Relaxed structures: BiOI on phosphorene

In the stack, the two sheets are strained by up to about 3% to share a cell.

The stack (Bi20I20O20P40), relaxed in r2SCAN+rVV10:
100
Lattice="11.0665 0 0 -2.8229 13.9699 0 0 0 25.9202" pbc="T T F"
P 10.884 0.388 7.013
P 8.755 1.011 7.009
P 2.855 1.782 7.005
P 0.726 2.409 7.009
P 5.889 3.179 7.01
P 3.761 3.804 7.013
P 8.928 4.576 7.015
P 6.801 5.199 7.01
P 0.901 5.973 7.001
P -1.229 6.599 6.986
P 3.937 7.371 6.986
P 1.807 7.998 7.004
P 6.973 8.77 7.012
P 4.846 9.393 7.017
P -1.051 10.163 7.017
P 7.889 10.788 7.006
P 1.986 11.56 7.001
P -0.144 12.186 6.99
P 5.021 12.96 6.998
P 2.893 13.583 7.011
P 5.35 0.383 9.086
P 3.217 1.01 9.077
P 8.383 1.781 9.083
P 6.256 2.41 9.083
P 0.362 3.178 9.083
P 9.298 3.805 9.091
P 3.396 4.578 9.084
P 1.261 5.209 9.077
P 6.428 5.975 9.079
P 4.299 6.603 9.054
P 9.469 7.366 9.056
P 7.342 7.996 9.081
P 1.446 8.763 9.083
P -0.688 9.391 9.092
P 4.48 10.165 9.092
P 2.349 10.796 9.077
P 7.522 11.561 9.077
P 5.395 12.188 9.069
P -0.503 12.953 9.061
P -2.636 13.584 9.084
I 4.458 1.572 12.716
I 9.993 1.567 12.707
I 1.678 4.355 12.723
I 7.21 4.357 12.708
I -1.095 7.154 12.725
I 4.437 7.159 12.725
I 1.65 9.95 12.727
I 7.184 9.948 12.711
I -1.133 12.742 12.724
I 4.399 12.746 12.714
Bi 1.684 1.567 14.598
Bi 7.222 1.569 14.595
Bi 4.446 4.361 14.598
Bi 9.972 4.358 14.597
Bi 1.664 7.156 14.601
Bi 7.197 7.156 14.597
Bi -1.115 9.948 14.599
Bi 4.424 9.95 14.598
Bi 1.647 12.744 14.599
Bi 7.176 12.742 14.596
O 0.31 0.171 15.844
O 3.078 0.171 15.838
O 5.844 0.171 15.845
O 8.611 0.171 15.838
O 0.3 2.964 15.837
O 3.067 2.965 15.844
O 5.834 2.964 15.837
O 8.6 2.965 15.844
O 0.289 5.758 15.844
O 3.056 5.758 15.839
O 5.823 5.758 15.844
O 8.588 5.758 15.838
O 0.278 8.552 15.838
O 3.044 8.553 15.845
O 5.812 8.552 15.838
O 8.577 8.553 15.845
O 0.265 11.346 15.845
O 3.032 11.347 15.838
O 5.799 11.345 15.845
O 8.565 11.347 15.837
Bi 4.453 1.567 17.085
Bi 9.988 1.566 17.085
Bi 1.677 4.361 17.084
Bi 7.21 4.362 17.086
Bi -1.101 7.153 17.085
Bi 4.431 7.155 17.085
Bi 1.654 9.95 17.085
Bi 7.188 9.949 17.086
Bi -1.122 12.743 17.084
Bi 4.41 12.745 17.085
I 1.687 1.567 18.964
I 7.221 1.567 18.964
I 4.443 4.361 18.964
I 9.976 4.361 18.964
I 1.665 7.155 18.964
I 7.198 7.155 18.963
I -1.113 9.949 18.964
I 4.42 9.949 18.964
I 1.642 12.743 18.964
I 7.175 12.743 18.964
